Relaxed structures from a DFT study of adsorbed atomic H on the (100) surface of Cu (Fm-3m); unreconstructed, with the step along [011], on the vicinal (9 -1 1) surface with terraces 11.4 Å wide, one H per 7.6 Å of step

They can include metastable forms, forms that only their symmetry keeps from distorting, and reference structures, such as a clean host or a free molecule. Many lattices were held, and may come from another functional.

A slab (81 Cu and 1 H atoms), relaxed in PBEsol with the first 39 atoms held:
82
Lattice="7.5721 0 0 3.786 11.4974 0 0 0 24.2" pbc="T T F"
Cu 1.262 2.078 5.507
Cu 3.786 2.078 5.507
Cu 6.31 2.078 5.507
Cu 3.786 4.571 5.898
Cu 6.31 4.571 5.898
Cu 8.834 4.571 5.898
Cu 3.786 7.065 6.29
Cu 6.31 7.065 6.29
Cu 8.834 7.065 6.29
Cu 3.786 9.558 6.682
Cu 6.31 9.558 6.682
Cu 8.834 9.558 6.682
Cu 2.524 0.554 7.074
Cu 5.048 0.554 7.074
Cu 7.572 0.554 7.074
Cu 2.524 3.048 7.466
Cu 5.048 3.048 7.466
Cu 7.572 3.048 7.466
Cu 2.524 5.541 7.857
Cu 5.048 5.541 7.857
Cu 7.572 5.541 7.857
Cu 5.048 8.034 8.249
Cu 7.572 8.034 8.249
Cu 10.096 8.034 8.249
Cu 5.048 10.528 8.641
Cu 7.572 10.528 8.641
Cu 10.096 10.528 8.641
Cu 1.262 1.524 9.033
Cu 3.786 1.524 9.033
Cu 6.31 1.524 9.033
Cu 3.786 4.017 9.425
Cu 6.31 4.017 9.425
Cu 8.834 4.017 9.425
Cu 3.786 6.511 9.816
Cu 6.31 6.511 9.816
Cu 8.834 6.511 9.816
Cu 3.786 9.004 10.208
Cu 6.31 9.004 10.208
Cu 8.834 9.004 10.208
Cu 5.048 0.005 10.619
Cu 3.784 11.492 10.603
Cu 6.312 11.492 10.603
Cu 2.529 2.477 10.997
Cu 5.048 2.48 10.995
Cu 7.568 2.477 10.997
Cu 2.529 4.986 11.379
Cu 5.048 4.983 11.376
Cu 7.567 4.986 11.379
Cu 2.527 7.487 11.774
Cu 5.048 7.467 11.784
Cu 7.57 7.487 11.774
Cu 5.048 9.973 12.18
Cu 7.573 9.985 12.184
Cu 10.095 9.985 12.184
Cu 1.262 0.941 12.579
Cu 3.776 0.957 12.605
Cu 6.32 0.957 12.605
Cu 1.262 3.461 12.905
Cu 3.788 3.454 12.943
Cu 6.308 3.454 12.943
Cu 3.775 5.933 13.345
Cu 6.321 5.933 13.345
Cu 8.834 5.957 13.324
Cu 3.788 8.443 13.721
Cu 6.308 8.443 13.721
Cu 8.834 8.455 13.72
Cu 3.789 10.976 14.196
Cu 6.308 10.976 14.196
Cu 8.834 10.982 14.204
Cu 2.517 1.96 14.518
Cu 5.048 1.965 14.488
Cu 7.579 1.96 14.518
Cu 5.048 4.429 14.848
Cu 2.517 4.422 14.882
Cu 7.579 4.422 14.882
H 1.262 3.108 15.239
Cu 2.522 6.907 15.236
Cu 5.048 6.9 15.241
Cu 7.574 6.907 15.236
Cu 5.048 9.361 15.591
Cu 7.571 9.367 15.591
Cu 10.097 9.367 15.591

A slab (81 Cu and 1 H atoms), relaxed in PBEsol with the first 39 atoms held:
82
Lattice="7.5721 0 0 3.786 11.4974 0 0 0 24.2" pbc="T T F"
Cu 1.262 2.078 5.507
Cu 3.786 2.078 5.507
Cu 6.31 2.078 5.507
Cu 3.786 4.571 5.898
Cu 6.31 4.571 5.898
Cu 8.834 4.571 5.898
Cu 3.786 7.065 6.29
Cu 6.31 7.065 6.29
Cu 8.834 7.065 6.29
Cu 3.786 9.558 6.682
Cu 6.31 9.558 6.682
Cu 8.834 9.558 6.682
Cu 2.524 0.554 7.074
Cu 5.048 0.554 7.074
Cu 7.572 0.554 7.074
Cu 2.524 3.048 7.466
Cu 5.048 3.048 7.466
Cu 7.572 3.048 7.466
Cu 2.524 5.541 7.857
Cu 5.048 5.541 7.857
Cu 7.572 5.541 7.857
Cu 5.048 8.034 8.249
Cu 7.572 8.034 8.249
Cu 10.096 8.034 8.249
Cu 5.048 10.528 8.641
Cu 7.572 10.528 8.641
Cu 10.096 10.528 8.641
Cu 1.262 1.524 9.033
Cu 3.786 1.524 9.033
Cu 6.31 1.524 9.033
Cu 3.786 4.017 9.425
Cu 6.31 4.017 9.425
Cu 8.834 4.017 9.425
Cu 3.786 6.511 9.816
Cu 6.31 6.511 9.816
Cu 8.834 6.511 9.816
Cu 3.786 9.004 10.208
Cu 6.31 9.004 10.208
Cu 8.834 9.004 10.208
Cu 3.786 11.493 10.602
Cu 6.306 11.494 10.601
Cu 8.838 11.494 10.601
Cu 2.519 2.488 11
Cu 5.053 2.488 11
Cu 7.572 2.483 10.997
Cu 2.521 4.988 11.377
Cu 5.051 4.988 11.377
Cu 7.572 4.968 11.386
Cu 2.523 7.488 11.776
Cu 5.049 7.488 11.776
Cu 7.572 7.48 11.774
Cu 5.055 9.989 12.194
Cu 7.572 9.979 12.176
Cu 10.089 9.989 12.194
Cu 3.786 0.955 12.54
Cu 1.259 0.946 12.583
Cu 6.313 0.946 12.583
Cu 3.786 3.468 12.939
Cu 1.271 3.44 12.964
Cu 6.301 3.44 12.964
Cu 6.313 5.946 13.33
Cu 8.831 5.946 13.33
Cu 3.786 5.958 13.33
Cu 3.786 8.448 13.723
Cu 6.314 8.452 13.726
Cu 8.83 8.452 13.726
Cu 3.786 10.974 14.201
Cu 6.317 10.978 14.226
Cu 8.827 10.978 14.226
Cu 7.572 1.946 14.487
Cu 2.532 1.95 14.509
Cu 5.04 1.95 14.509
Cu 2.525 4.436 14.848
Cu 5.047 4.436 14.848
H 3.786 0.725 14.911
Cu 7.572 4.418 14.853
Cu 2.523 6.908 15.239
Cu 5.049 6.908 15.239
Cu 7.572 6.884 15.239
Cu 7.572 9.32 15.616
Cu 5.043 9.358 15.6
Cu 10.101 9.358 15.6

A slab (81 Cu and 1 H atoms), relaxed in PBEsol with the first 39 atoms held:
82
Lattice="7.5721 0 0 3.786 11.4974 0 0 0 24.2" pbc="T T F"
Cu 1.262 2.078 5.507
Cu 3.786 2.078 5.507
Cu 6.31 2.078 5.507
Cu 3.786 4.571 5.898
Cu 6.31 4.571 5.898
Cu 8.834 4.571 5.898
Cu 3.786 7.065 6.29
Cu 6.31 7.065 6.29
Cu 8.834 7.065 6.29
Cu 3.786 9.558 6.682
Cu 6.31 9.558 6.682
Cu 8.834 9.558 6.682
Cu 2.524 0.554 7.074
Cu 5.048 0.554 7.074
Cu 7.572 0.554 7.074
Cu 2.524 3.048 7.466
Cu 5.048 3.048 7.466
Cu 7.572 3.048 7.466
Cu 2.524 5.541 7.857
Cu 5.048 5.541 7.857
Cu 7.572 5.541 7.857
Cu 5.048 8.034 8.249
Cu 7.572 8.034 8.249
Cu 10.096 8.034 8.249
Cu 5.048 10.528 8.641
Cu 7.572 10.528 8.641
Cu 10.096 10.528 8.641
Cu 1.262 1.524 9.033
Cu 3.786 1.524 9.033
Cu 6.31 1.524 9.033
Cu 3.786 4.017 9.425
Cu 6.31 4.017 9.425
Cu 8.834 4.017 9.425
Cu 3.786 6.511 9.816
Cu 6.31 6.511 9.816
Cu 8.834 6.511 9.816
Cu 3.786 9.004 10.208
Cu 6.31 9.004 10.208
Cu 8.834 9.004 10.208
Cu 2.525 0.003 10.606
Cu 5.047 0.003 10.606
Cu 7.572 0.004 10.608
Cu 2.527 2.482 11.001
Cu 5.045 2.482 11.001
Cu 7.572 2.488 11
Cu 2.521 4.973 11.38
Cu 5.051 4.973 11.38
Cu 7.572 4.985 11.394
Cu 2.519 7.474 11.768
Cu 5.053 7.474 11.768
Cu 7.572 7.478 11.771
Cu 5.053 9.988 12.177
Cu 7.572 9.984 12.174
Cu 10.091 9.988 12.177
Cu 3.786 0.935 12.602
Cu 1.264 0.956 12.59
Cu 6.308 0.956 12.59
Cu 3.786 3.445 12.957
Cu 1.261 3.455 12.961
Cu 6.311 3.455 12.961
Cu 3.786 5.942 13.322
Cu 6.299 5.958 13.349
Cu 8.845 5.958 13.349
Cu 6.31 8.45 13.706
Cu 8.834 8.45 13.706
Cu 3.786 8.454 13.661
Cu 3.786 10.983 14.186
Cu 6.296 10.965 14.206
Cu 8.848 10.965 14.206
Cu 2.524 1.953 14.497
Cu 5.048 1.953 14.497
Cu 7.572 1.963 14.498
Cu 2.526 4.437 14.855
Cu 5.046 4.437 14.855
Cu 7.572 4.447 14.862
Cu 7.572 6.924 15.234
Cu 2.534 6.907 15.271
Cu 5.038 6.907 15.271
Cu 5.043 9.343 15.597
Cu 10.101 9.343 15.597
Cu 7.572 9.369 15.578
H 3.786 8.054 16.028

A slab (81 Cu and 1 H atoms), relaxed in PBEsol with the first 39 atoms held:
82
Lattice="7.5721 0 0 3.786 11.4974 0 0 0 24.2" pbc="T T F"
Cu 1.262 2.078 5.507
Cu 3.786 2.078 5.507
Cu 6.31 2.078 5.507
Cu 3.786 4.571 5.898
Cu 6.31 4.571 5.898
Cu 8.834 4.571 5.898
Cu 3.786 7.065 6.29
Cu 6.31 7.065 6.29
Cu 8.834 7.065 6.29
Cu 3.786 9.558 6.682
Cu 6.31 9.558 6.682
Cu 8.834 9.558 6.682
Cu 2.524 0.554 7.074
Cu 5.048 0.554 7.074
Cu 7.572 0.554 7.074
Cu 2.524 3.048 7.466
Cu 5.048 3.048 7.466
Cu 7.572 3.048 7.466
Cu 2.524 5.541 7.857
Cu 5.048 5.541 7.857
Cu 7.572 5.541 7.857
Cu 5.048 8.034 8.249
Cu 7.572 8.034 8.249
Cu 10.096 8.034 8.249
Cu 5.048 10.528 8.641
Cu 7.572 10.528 8.641
Cu 10.096 10.528 8.641
Cu 1.262 1.524 9.033
Cu 3.786 1.524 9.033
Cu 6.31 1.524 9.033
Cu 3.786 4.017 9.425
Cu 6.31 4.017 9.425
Cu 8.834 4.017 9.425
Cu 3.786 6.511 9.816
Cu 6.31 6.511 9.816
Cu 8.834 6.511 9.816
Cu 3.786 9.004 10.208
Cu 6.31 9.004 10.208
Cu 8.834 9.004 10.208
Cu 3.788 11.496 10.605
Cu 6.31 11.493 10.61
Cu 8.832 11.496 10.605
Cu 2.524 2.475 11.006
Cu 5.044 2.484 10.996
Cu 7.576 2.484 10.996
Cu 2.524 4.973 11.378
Cu 5.048 4.98 11.379
Cu 7.572 4.98 11.379
Cu 2.524 7.479 11.769
Cu 5.05 7.482 11.768
Cu 7.57 7.482 11.768
Cu 5.036 9.986 12.2
Cu 7.584 9.986 12.2
Cu 10.096 9.983 12.187
Cu 1.255 0.939 12.597
Cu 3.793 0.939 12.597
Cu 6.31 0.957 12.576
Cu 6.31 3.459 12.945
Cu 1.265 3.45 12.953
Cu 3.784 3.45 12.953
Cu 3.784 5.941 13.327
Cu 8.837 5.941 13.327
Cu 6.31 5.955 13.328
Cu 3.789 8.433 13.71
Cu 6.31 8.444 13.715
Cu 8.831 8.433 13.71
Cu 3.788 11.005 14.248
Cu 6.31 10.966 14.196
Cu 8.833 11.005 14.248
Cu 2.524 1.949 14.493
Cu 5.046 1.984 14.488
Cu 7.574 1.984 14.488
Cu 2.524 4.435 14.857
Cu 5.049 4.443 14.851
Cu 7.571 4.443 14.851
Cu 2.524 6.921 15.241
Cu 5.044 6.905 15.237
Cu 7.577 6.905 15.237
H 10.096 11.052 15.47
Cu 5.06 9.344 15.594
Cu 7.56 9.344 15.594
Cu 10.096 9.357 15.591

A slab (81 Cu and 1 H atoms), relaxed in PBEsol with the first 39 atoms held:
82
Lattice="7.5721 0 0 3.786 11.4974 0 0 0 24.2" pbc="T T F"
Cu 1.262 2.078 5.507
Cu 3.786 2.078 5.507
Cu 6.31 2.078 5.507
Cu 3.786 4.571 5.898
Cu 6.31 4.571 5.898
Cu 8.834 4.571 5.898
Cu 3.786 7.065 6.29
Cu 6.31 7.065 6.29
Cu 8.834 7.065 6.29
Cu 3.786 9.558 6.682
Cu 6.31 9.558 6.682
Cu 8.834 9.558 6.682
Cu 2.524 0.554 7.074
Cu 5.048 0.554 7.074
Cu 7.572 0.554 7.074
Cu 2.524 3.048 7.466
Cu 5.048 3.048 7.466
Cu 7.572 3.048 7.466
Cu 2.524 5.541 7.857
Cu 5.048 5.541 7.857
Cu 7.572 5.541 7.857
Cu 5.048 8.034 8.249
Cu 7.572 8.034 8.249
Cu 10.096 8.034 8.249
Cu 5.048 10.528 8.641
Cu 7.572 10.528 8.641
Cu 10.096 10.528 8.641
Cu 1.262 1.524 9.033
Cu 3.786 1.524 9.033
Cu 6.31 1.524 9.033
Cu 3.786 4.017 9.425
Cu 6.31 4.017 9.425
Cu 8.834 4.017 9.425
Cu 3.786 6.511 9.816
Cu 6.31 6.511 9.816
Cu 8.834 6.511 9.816
Cu 3.786 9.004 10.208
Cu 6.31 9.004 10.208
Cu 8.834 9.004 10.208
Cu 6.313 11.495 10.607
Cu 8.834 11.496 10.605
Cu 11.356 11.495 10.607
Cu 2.527 2.479 11.002
Cu 5.048 2.481 10.998
Cu 7.569 2.479 11.002
Cu 2.525 4.976 11.381
Cu 5.048 4.978 11.378
Cu 7.572 4.976 11.381
Cu 2.527 7.478 11.767
Cu 5.048 7.485 11.779
Cu 7.569 7.478 11.767
Cu 5.048 9.975 12.174
Cu 7.581 9.984 12.199
Cu 10.087 9.984 12.199
Cu 1.262 0.949 12.582
Cu 3.795 0.942 12.599
Cu 6.301 0.942 12.599
Cu 1.262 3.449 12.954
Cu 3.786 3.453 12.952
Cu 6.31 3.453 12.952
Cu 3.789 5.95 13.326
Cu 6.307 5.95 13.326
Cu 8.834 5.94 13.33
Cu 3.775 8.45 13.723
Cu 6.321 8.45 13.723
Cu 8.834 8.422 13.699
Cu 3.803 10.974 14.179
Cu 6.293 10.974 14.179
Cu 8.834 11.014 14.271
Cu 2.525 1.953 14.487
Cu 5.048 1.99 14.498
Cu 7.571 1.953 14.487
Cu 2.525 4.433 14.851
Cu 7.571 4.433 14.851
Cu 5.048 4.454 14.852
Cu 2.527 6.911 15.231
Cu 5.048 6.923 15.237
Cu 7.569 6.911 15.231
Cu 5.048 9.358 15.582
Cu 7.569 9.379 15.606
Cu 10.099 9.379 15.606
H 8.834 10.461 15.97

A slab (81 Cu and 1 H atoms), relaxed in PBEsol with the first 39 atoms held:
82
Lattice="7.5721 0 0 3.786 11.4974 0 0 0 24.2" pbc="T T F"
Cu 1.262 2.078 5.507
Cu 3.786 2.078 5.507
Cu 6.31 2.078 5.507
Cu 3.786 4.571 5.898
Cu 6.31 4.571 5.898
Cu 8.834 4.571 5.898
Cu 3.786 7.065 6.29
Cu 6.31 7.065 6.29
Cu 8.834 7.065 6.29
Cu 3.786 9.558 6.682
Cu 6.31 9.558 6.682
Cu 8.834 9.558 6.682
Cu 2.524 0.554 7.074
Cu 5.048 0.554 7.074
Cu 7.572 0.554 7.074
Cu 2.524 3.048 7.466
Cu 5.048 3.048 7.466
Cu 7.572 3.048 7.466
Cu 2.524 5.541 7.857
Cu 5.048 5.541 7.857
Cu 7.572 5.541 7.857
Cu 5.048 8.034 8.249
Cu 7.572 8.034 8.249
Cu 10.096 8.034 8.249
Cu 5.048 10.528 8.641
Cu 7.572 10.528 8.641
Cu 10.096 10.528 8.641
Cu 1.262 1.524 9.033
Cu 3.786 1.524 9.033
Cu 6.31 1.524 9.033
Cu 3.786 4.017 9.425
Cu 6.31 4.017 9.425
Cu 8.834 4.017 9.425
Cu 3.786 6.511 9.816
Cu 6.31 6.511 9.816
Cu 8.834 6.511 9.816
Cu 3.786 9.004 10.208
Cu 6.31 9.004 10.208
Cu 8.834 9.004 10.208
Cu 2.524 0 10.61
Cu 5.048 0 10.61
Cu 7.572 0.003 10.611
Cu 2.518 2.48 11
Cu 5.054 2.48 11
Cu 7.572 2.491 11.016
Cu 2.52 4.976 11.387
Cu 5.052 4.976 11.387
Cu 7.572 4.976 11.383
Cu 2.519 7.482 11.771
Cu 5.053 7.482 11.771
Cu 7.572 7.466 11.783
Cu 5.048 9.981 12.183
Cu 7.572 9.976 12.181
Cu 10.096 9.981 12.183
Cu 3.786 0.949 12.596
Cu 1.259 0.955 12.598
Cu 6.313 0.955 12.598
Cu 3.786 3.447 12.943
Cu 1.275 3.46 12.982
Cu 6.297 3.46 12.982
Cu 6.297 5.929 13.349
Cu 8.847 5.929 13.349
Cu 3.786 5.956 13.318
Cu 3.786 8.445 13.718
Cu 6.312 8.44 13.719
Cu 8.832 8.44 13.719
Cu 3.786 10.976 14.197
Cu 6.311 10.97 14.194
Cu 8.833 10.97 14.194
Cu 2.52 1.941 14.502
Cu 5.052 1.941 14.502
Cu 7.572 1.961 14.504
Cu 2.538 4.429 14.933
Cu 5.034 4.429 14.933
Cu 7.572 4.436 14.861
Cu 2.52 6.923 15.242
Cu 5.052 6.923 15.242
Cu 7.572 6.903 15.239
Cu 5.048 9.37 15.588
Cu 7.572 9.361 15.589
Cu 10.097 9.37 15.588
H 3.786 4.261 15.976

A slab (81 Cu and 1 H atoms), relaxed in PBEsol with the first 39 atoms held:
82
Lattice="7.5721 0 0 3.786 11.4974 0 0 0 24.2" pbc="T T F"
Cu 1.262 2.078 5.507
Cu 3.786 2.078 5.507
Cu 6.31 2.078 5.507
Cu 3.786 4.571 5.898
Cu 6.31 4.571 5.898
Cu 8.834 4.571 5.898
Cu 3.786 7.065 6.29
Cu 6.31 7.065 6.29
Cu 8.834 7.065 6.29
Cu 3.786 9.558 6.682
Cu 6.31 9.558 6.682
Cu 8.834 9.558 6.682
Cu 2.524 0.554 7.074
Cu 5.048 0.554 7.074
Cu 7.572 0.554 7.074
Cu 2.524 3.048 7.466
Cu 5.048 3.048 7.466
Cu 7.572 3.048 7.466
Cu 2.524 5.541 7.857
Cu 5.048 5.541 7.857
Cu 7.572 5.541 7.857
Cu 5.048 8.034 8.249
Cu 7.572 8.034 8.249
Cu 10.096 8.034 8.249
Cu 5.048 10.528 8.641
Cu 7.572 10.528 8.641
Cu 10.096 10.528 8.641
Cu 1.262 1.524 9.033
Cu 3.786 1.524 9.033
Cu 6.31 1.524 9.033
Cu 3.786 4.017 9.425
Cu 6.31 4.017 9.425
Cu 8.834 4.017 9.425
Cu 3.786 6.511 9.816
Cu 6.31 6.511 9.816
Cu 8.834 6.511 9.816
Cu 3.786 9.004 10.208
Cu 6.31 9.004 10.208
Cu 8.834 9.004 10.208
Cu 0.002 0.003 10.612
Cu 5.046 0.003 10.612
Cu 6.31 11.494 10.615
Cu 2.524 2.48 10.996
Cu 5.053 2.485 11.007
Cu 7.567 2.485 11.007
Cu 2.524 4.977 11.385
Cu 5.055 4.979 11.38
Cu 7.565 4.979 11.38
Cu 2.524 7.484 11.77
Cu 5.053 7.477 11.778
Cu 7.567 7.477 11.778
Cu 5.044 9.979 12.185
Cu 7.576 9.979 12.185
Cu 10.096 9.977 12.184
Cu 6.31 0.947 12.591
Cu 1.266 0.959 12.605
Cu 3.782 0.959 12.605
Cu 1.261 3.458 12.953
Cu 3.787 3.458 12.953
Cu 6.31 3.46 12.989
Cu 3.786 5.942 13.326
Cu 8.834 5.942 13.326
Cu 6.31 5.929 13.358
Cu 3.781 8.431 13.727
Cu 6.31 8.45 13.718
Cu 8.839 8.431 13.727
Cu 3.785 10.969 14.194
Cu 6.31 10.98 14.2
Cu 8.836 10.969 14.194
Cu 5.052 1.95 14.496
Cu 7.568 1.95 14.496
Cu 2.524 1.97 14.525
Cu 2.524 4.435 14.901
Cu 5.036 4.43 14.903
Cu 7.584 4.43 14.903
Cu 5.051 6.915 15.24
Cu 7.569 6.915 15.24
Cu 2.524 6.885 15.266
Cu 5.048 9.367 15.589
Cu 7.572 9.367 15.589
Cu 10.096 9.355 15.592
H 2.524 4.193 16.393

A slab (81 Cu and 1 H atoms), relaxed in PBEsol with the first 39 atoms held:
82
Lattice="7.5721 0 0 3.786 11.4974 0 0 0 24.2" pbc="T T F"
Cu 1.262 2.078 5.507
Cu 3.786 2.078 5.507
Cu 6.31 2.078 5.507
Cu 3.786 4.571 5.898
Cu 6.31 4.571 5.898
Cu 8.834 4.571 5.898
Cu 3.786 7.065 6.29
Cu 6.31 7.065 6.29
Cu 8.834 7.065 6.29
Cu 3.786 9.558 6.682
Cu 6.31 9.558 6.682
Cu 8.834 9.558 6.682
Cu 2.524 0.554 7.074
Cu 5.048 0.554 7.074
Cu 7.572 0.554 7.074
Cu 2.524 3.048 7.466
Cu 5.048 3.048 7.466
Cu 7.572 3.048 7.466
Cu 2.524 5.541 7.857
Cu 5.048 5.541 7.857
Cu 7.572 5.541 7.857
Cu 5.048 8.034 8.249
Cu 7.572 8.034 8.249
Cu 10.096 8.034 8.249
Cu 5.048 10.528 8.641
Cu 7.572 10.528 8.641
Cu 10.096 10.528 8.641
Cu 1.262 1.524 9.033
Cu 3.786 1.524 9.033
Cu 6.31 1.524 9.033
Cu 3.786 4.017 9.425
Cu 6.31 4.017 9.425
Cu 8.834 4.017 9.425
Cu 3.786 6.511 9.816
Cu 6.31 6.511 9.816
Cu 8.834 6.511 9.816
Cu 3.786 9.004 10.208
Cu 6.31 9.004 10.208
Cu 8.834 9.004 10.208
Cu 3.786 11.492 10.606
Cu 6.307 11.492 10.61
Cu 8.837 11.492 10.61
Cu 2.521 2.473 11.003
Cu 5.051 2.473 11.003
Cu 7.572 2.476 10.999
Cu 2.523 4.971 11.38
Cu 5.049 4.971 11.38
Cu 7.572 4.974 11.376
Cu 2.52 7.475 11.765
Cu 5.052 7.475 11.765
Cu 7.572 7.482 11.779
Cu 5.039 9.978 12.204
Cu 7.572 9.971 12.18
Cu 10.105 9.978 12.204
Cu 1.252 0.933 12.605
Cu 3.786 0.941 12.586
Cu 6.32 0.933 12.605
Cu 1.262 3.445 12.952
Cu 3.786 3.44 12.953
Cu 6.31 3.445 12.952
Cu 3.786 5.93 13.327
Cu 6.313 5.943 13.325
Cu 8.831 5.943 13.325
Cu 3.786 8.41 13.702
Cu 6.298 8.443 13.727
Cu 8.846 8.443 13.727
Cu 6.327 10.967 14.19
Cu 8.817 10.967 14.19
Cu 3.786 11.004 14.281
Cu 2.525 1.947 14.49
Cu 5.048 1.947 14.49
Cu 7.572 1.983 14.502
Cu 2.523 4.424 14.85
Cu 5.049 4.424 14.85
Cu 7.572 4.447 14.851
Cu 2.522 6.897 15.232
Cu 5.051 6.897 15.232
Cu 7.572 6.913 15.238
Cu 7.572 9.347 15.59
Cu 5.051 9.362 15.612
Cu 10.093 9.362 15.612
H 3.786 10.445 15.973
